Relaxed surfaces of InCd3Mg8Te12 (P1)

Miller indices refer to the conventional cell with roughly a = 9.2 Å, b = 13.7 Å, c = 12.9 Å, alpha = 90.0°, beta = 90.0°, gamma = 90.0°. A slab's termination, or an adsorbate's site, needn't be the most stable one. Unless it was free, the lattice is the bulk crystal's, which may come from another functional.

A (010) slab (6 Cd, 2 In, 16 Mg and 24 Te atoms), relaxed in r2SCAN with the first 16 atoms held:
48
Lattice="9.2555 0 0 0.0127 13.0564 0 0 0 25.9129" pbc="T T F"
Te 6.968 1.693 11.725
Cd 4.664 0.032 11.751
Mg 9.218 0.025 11.773
Te 2.288 1.615 11.786
Mg 4.631 6.516 11.833
Cd 9.259 6.467 11.774
Te 2.332 8.108 11.773
Te 6.93 8.118 11.801
Mg 2.322 3.218 14.093
Cd 6.941 3.254 14.107
Te 0.041 4.857 14.124
Te 4.592 4.869 14.098
Mg 6.97 9.711 14.089
In 2.314 9.975 14.115
Te 4.865 11.518 14.121
Te 9.037 11.549 14.099
In 9.26 12.862 6.837
Te 2.326 1.709 7.076
Te 6.924 1.724 7.063
Te 2.296 8.308 7.115
Te 6.962 8.293 7.113
Mg 4.631 0.458 7.718
Mg 9.26 6.981 7.781
Cd 4.626 7.004 7.854
Mg 6.938 3.235 9.329
Mg 2.304 3.159 9.38
Mg 2.277 9.823 9.433
Te 0.015 4.82 9.489
Mg 6.992 9.778 9.455
Te 4.645 11.356 9.517
Te 4.603 4.825 9.615
Te 9.253 11.388 9.612
Te 2.313 1.543 16.349
Te 6.948 8.077 16.342
Mg 4.634 6.467 16.409
Mg 9.258 6.472 16.422
Te 2.318 8.138 16.372
Te 6.937 1.621 16.462
Mg 4.667 13.052 16.523
Mg 9.235 13.054 16.521
Cd 2.317 3.746 18.074
Mg 6.944 3.787 18.142
Cd 6.951 10.249 18.095
Mg 2.325 10.24 18.163
Te 0.004 5.078 18.821
Te 4.63 5.083 18.814
Te 0.027 11.54 18.846
Te 4.622 11.54 18.851

A (010) slab (6 Cd, 2 In, 16 Mg and 24 Te atoms), relaxed in r2SCAN with the first 16 atoms held:
48
Lattice="9.2555 0 0 0.0127 13.0564 0 0 0 25.9229" pbc="T T F"
Te 0.033 11.366 11.721
Cd 2.35 3.28 11.759
Mg 6.904 3.319 11.823
Te 9.238 4.878 11.821
Te 4.645 4.956 11.761
Mg 2.323 9.747 11.778
Cd 6.948 9.747 11.767
Te 4.61 11.385 11.768
In 9.25 0.128 14.11
Te 2.527 1.694 14.121
Te 6.717 1.708 14.1
Mg 0.019 6.52 14.093
Cd 4.612 6.561 14.108
Te 6.982 8.147 14.124
Te 2.276 8.186 14.101
Mg 4.642 12.942 14.09
In 2.323 9.639 6.775
Te 0.014 4.992 7.127
Te 4.605 5.005 7.112
Te 4.657 11.546 7.06
Te 9.252 11.552 7.074
Mg 6.953 10.282 7.701
Mg 2.315 3.688 7.797
Cd 6.932 3.712 7.874
Mg 0.045 6.51 9.448
Mg 4.576 6.577 9.399
Mg 4.629 12.96 9.383
Mg 9.264 13.021 9.357
Te 2.32 1.547 9.538
Te 2.29 8.148 9.547
Te 6.957 8.104 9.468
Te 6.923 1.552 9.666
Te 9.251 4.811 16.328
Te 4.619 4.884 16.435
Mg 2.319 9.734 16.441
Mg 6.937 9.731 16.442
Te 4.631 11.339 16.363
Te 9.254 11.392 16.398
Mg 2.334 3.259 16.506
Mg 6.906 3.259 16.496
Cd 4.62 0.473 18.093
Mg 4.626 7.028 18.143
Cd 9.253 6.992 18.078
Mg 9.246 0.463 18.162
Te 2.288 1.762 18.843
Te 6.949 1.77 18.837
Te 2.312 8.321 18.828
Te 6.939 8.32 18.83

A (100) slab (12 Cd, 4 In, 32 Mg and 48 Te atoms), relaxed in r2SCAN with the first 48 atoms held:
96
Lattice="13.0564 0 0 0.0014 13.7998 0 0 0 30.8408" pbc="T T F"
Te 4.874 1.152 12.007
Mg 6.526 3.413 12.039
Te 11.391 5.722 12.021
Cd 6.567 8.062 12.027
Te 11.356 10.343 12.046
Te 4.939 10.397 12.028
Mg 6.522 12.687 12.045
Mg 0.036 3.487 12.089
Te 4.961 5.715 12.062
Mg 12.947 8.044 12.051
Cd 0.038 12.605 12.085
Te 11.523 1.175 12.273
Te 1.716 8.055 14.137
Mg 3.327 5.778 14.323
Mg 3.34 10.325 14.313
Te 8.126 12.656 14.342
Mg 9.718 1.145 14.38
Cd 3.261 1.162 14.357
Te 8.089 3.409 14.366
Te 1.677 3.533 14.355
Cd 9.755 5.722 14.36
Te 8.156 8.079 14.395
Mg 9.762 10.379 14.361
Te 1.701 12.58 14.387
Te 11.558 1.155 16.446
Mg 0.046 3.475 16.63
Mg 0.035 12.629 16.638
Te 4.866 1.18 16.711
Mg 6.485 3.469 16.673
Te 11.377 5.676 16.7
Te 4.888 5.776 16.656
Mg 6.53 8.049 16.69
In 0.138 8.066 16.672
Te 4.847 10.291 16.681
Te 11.349 10.442 16.67
Cd 6.477 12.63 16.673
Te 8.198 8.057 18.945
Mg 3.229 1.149 18.994
In 9.986 1.172 18.979
Te 1.586 3.427 18.989
Te 8.086 3.497 18.972
Cd 3.293 5.716 19.025
Mg 9.759 5.734 18.992
Mg 3.294 10.378 19.027
Mg 9.769 10.374 18.984
Te 1.627 12.643 18.962
Te 8.12 12.63 19
Te 1.707 8.077 19.203
In 0.385 8.043 6.77
Te 4.763 1.188 7.343
Te 11.313 5.758 7.253
Te 11.334 10.343 7.256
Te 4.81 5.744 7.354
Te 4.751 10.324 7.393
Te 11.335 1.153 7.461
Mg 6.097 3.453 8.044
Mg 12.604 3.565 8.019
Mg 6.105 8.043 8.032
Mg 12.609 12.545 8.02
Cd 6.037 12.658 8.084
Mg 9.954 5.824 9.582
Mg 9.964 10.281 9.578
Mg 3.248 1.171 9.677
Cd 3.247 5.886 9.717
Te 8.248 8.057 9.747
Mg 3.234 10.255 9.742
Te 1.642 3.459 9.814
Te 8.246 3.477 9.823
Te 1.516 8.088 9.785
Te 1.683 12.642 9.777
Te 8.264 12.625 9.843
In 9.916 1.153 9.853
Te 4.931 1.149 21.211
Te 11.475 5.742 21.217
Te 11.443 10.333 21.244
Te 4.976 5.738 21.309
Te 4.944 10.383 21.272
Mg 6.568 3.43 21.362
Mg 0.098 3.488 21.418
Cd 6.634 8.069 21.353
Cd 0.137 12.601 21.432
Mg 6.569 12.669 21.371
Te 11.597 1.168 21.529
Mg 0.006 8.049 21.477
Cd 2.814 1.157 23.039
Cd 9.324 5.738 23.003
Mg 9.355 10.367 23.032
Mg 9.37 1.141 23.119
Mg 2.865 5.8 23.062
Mg 2.866 10.309 23.067
Te 8.008 3.422 23.733
Te 8.038 12.646 23.72
Te 1.561 3.513 23.77
Te 1.521 8.055 23.799
Te 8.062 8.076 23.783
Te 1.593 12.6 23.84

A (1-11) slab (12 Cd, 4 In, 32 Mg and 48 Te atoms), relaxed in r2SCAN with the first 36 atoms held:
96
Lattice="15.9969 0 0 -5.3491 15.7343 0 0 0 27.4255" pbc="T T F"
Te 5.27 2.135 11.402
Te -1.358 10.042 11.375
Te 6.628 9.987 11.385
Te 13.353 2.13 11.493
Mg 2.642 2.647 12.212
Mg 10.691 2.592 12.235
Cd 3.939 10.448 12.229
Cd 11.967 10.473 12.29
Te 9.252 0.201 12.423
Te 1.361 0.192 12.496
Te 2.577 7.958 12.498
Te 10.596 7.977 12.497
Mg 6.624 0.609 13.31
Mg -0.065 8.469 13.306
Mg 14.732 0.579 13.354
Mg 7.977 8.526 13.37
Te 8.16 13.802 13.495
Te -1.407 6.025 13.61
Te 0.017 13.859 13.598
Te 6.59 6.134 13.815
Mg 3.899 6.43 14.421
Mg 11.934 6.437 14.428
Cd -2.659 14.33 14.443
In 5.407 14.365 14.502
Te 2.622 3.965 14.685
Te 10.645 3.956 14.699
Te 3.909 11.775 14.747
Te -3.988 11.839 14.78
Cd -0.072 4.397 15.528
Mg 1.263 12.273 15.539
Mg 9.368 12.325 15.539
Cd 7.98 4.418 15.615
Te -0.089 9.838 15.749
Te 6.585 1.935 15.792
Te 14.591 1.895 15.83
Te 8.004 9.909 15.802
Te 12.349 2.297 7.238
In 9.598 11.208 7.487
Te 8.211 0.316 7.942
Te -0.04 0.217 7.956
Te 1.243 7.883 7.987
Te 9.274 8.176 7.976
Cd 7.863 15.496 8.055
Mg 9.924 2.401 8.426
Mg 14.646 2.422 8.936
Te 6.471 13.311 8.908
Cd 1.949 10.181 9.049
Te 13.216 6.009 9.055
Te -1.423 14.017 9.057
Te 5.245 6.002 9.244
Cd 5.802 0.264 9.258
Mg -1.13 8.078 9.425
Mg 7.01 8.123 9.38
Mg 4.193 14.543 9.841
Mg 10.7 6.848 9.921
Mg -4.066 14.615 9.978
Mg 2.551 6.418 10.076
Te 1.179 3.987 10.177
Te 10.722 12.058 10.298
Te 9.304 4.285 10.425
Te 2.522 12.289 10.552
Mg 8.058 12.433 10.991
Mg -0.276 12.641 11.118
Cd -1.407 4.715 11.177
In 6.594 4.677 11.29
Mg 3.965 2.449 16.72
Mg 12.01 2.49 16.734
Mg 5.399 10.211 16.7
Mg -2.703 10.258 16.739
Te 3.963 7.799 16.834
Te 11.92 7.827 16.842
Te 2.509 0.026 16.892
Te 5.187 15.682 16.977
Mg 7.786 0.43 17.868
Mg -0.123 0.557 18.005
Te 0.08 6.01 18.035
Cd 9.298 8.441 18.016
Te 1.182 13.572 18.007
Te 9.266 13.671 18.002
Te 8.01 5.811 18.075
In 1.36 8.712 18.106
Cd -1.668 13.659 18.232
Mg 5.268 5.817 18.259
Mg 13.287 5.931 18.276
Cd 6.485 13.537 18.341
Mg 2.506 11.337 18.934
Te 4.058 3.632 19.203
Te 12.128 3.692 19.191
Mg 9.392 3.692 19.315
Te 5.213 11.278 19.264
Te -2.703 11.379 19.278
Mg 1.32 3.782 19.352
Mg 10.526 11.569 19.423
Te 8.416 1.407 20.231
Te -0.076 1.796 20.338
Te 9.162 9.568 20.461

A (11-1) slab (12 Cd, 4 In, 32 Mg and 48 Te atoms), relaxed in r2SCAN with the first 32 atoms held:
96
Lattice="16.0116 0 0 -5.3538 15.7276 0 0 0 26.7601" pbc="T T F"
Te 2.625 2.535 11.578
Te 10.617 2.512 11.584
Te 3.953 10.365 11.566
Te 11.943 10.41 11.594
Cd 4.039 5.002 11.836
Cd 11.973 5.006 11.845
Cd -2.628 12.863 11.826
Cd 5.279 12.872 11.856
Te 6.733 4.571 12.628
Te 0.06 12.4 12.618
Te -1.362 4.499 12.675
Te 7.965 12.416 12.688
In 0.105 7.111 12.88
Cd 8.023 7.089 12.914
Cd 1.317 14.934 12.948
In 9.477 14.997 12.85
Te 10.689 6.617 13.812
Te 3.987 14.472 13.827
Te 2.848 6.564 13.901
Te -3.799 14.432 13.895
Mg 2.73 1.24 14.076
Mg 10.642 1.217 14.077
Mg 4.042 9.092 14.075
Mg 11.981 9.093 14.077
Te 5.378 0.848 14.887
Te 13.277 0.785 14.925
Te 6.696 8.686 14.862
Te -1.402 8.684 14.955
Mg 6.707 3.288 15.105
Mg 0.002 11.099 15.098
Mg 14.654 3.204 15.164
Mg 7.998 11.127 15.17
Te 5.293 10.088 7.029
Te 12.489 1.985 7.134
Te 3.923 2.247 7.058
Te -2.313 9.891 7.138
Mg 5.278 4.294 7.986
Mg 13.351 4.312 8.049
Mg 6.596 12.158 7.967
Te 8.034 4.233 8.132
Te 0.074 4.307 8.148
Te 1.393 12.138 8.123
Mg -1.344 12.172 8.061
Te 9.351 12.122 8.154
Mg 1.305 6.513 8.998
Mg 10.575 14.345 8.98
Mg 9.165 6.468 9.072
Mg 2.528 14.363 9.079
Mg 3.962 1.117 9.444
Te 4.024 6.433 9.39
Te 11.93 6.364 9.364
Mg 5.301 8.985 9.429
Te 5.28 14.242 9.383
Te -2.704 14.28 9.372
Mg 11.824 1.05 9.51
Mg -2.865 8.915 9.521
Te 14.586 0.631 10.405
Te -0.105 8.468 10.43
Te 6.594 0.605 10.492
Te 7.941 8.494 10.475
Mg 8.017 3.033 10.599
Mg 0.082 3.095 10.591
Mg 1.4 10.944 10.577
Mg 9.354 10.924 10.618
Te 1.293 2.769 15.956
Te 9.373 2.817 15.961
Te 2.67 10.623 15.992
Te 10.622 10.655 16.005
Mg 10.529 5.367 16.267
Mg 3.81 13.211 16.275
Mg 2.67 5.175 16.409
Mg -4.055 13.107 16.39
Te 13.339 5.056 16.853
Te 6.615 12.896 16.873
Te -1.369 12.622 16.993
Te 5.386 4.742 17.106
Mg 6.812 7.178 17.299
Mg -0.003 15.042 17.32
Mg 8.114 15.278 17.528
Mg -1.169 7.52 17.557
Cd 1.793 0.923 18.018
Cd 2.958 8.658 17.973
Cd 11.079 8.74 18.057
Cd 9.155 1.107 18.236
Cd 12.538 3.087 18.439
Te 1.288 6.554 18.383
Te 9.317 6.639 18.371
Cd 6.059 10.789 18.383
Te 2.517 14.393 18.364
Te 10.651 14.57 18.381
In 6.49 2.518 18.893
Te 4.169 0.811 19.384
Te 5.355 8.49 19.43
Te 11.763 0.799 19.472
Te -2.6 8.858 19.467
In -2.127 11.872 19.925
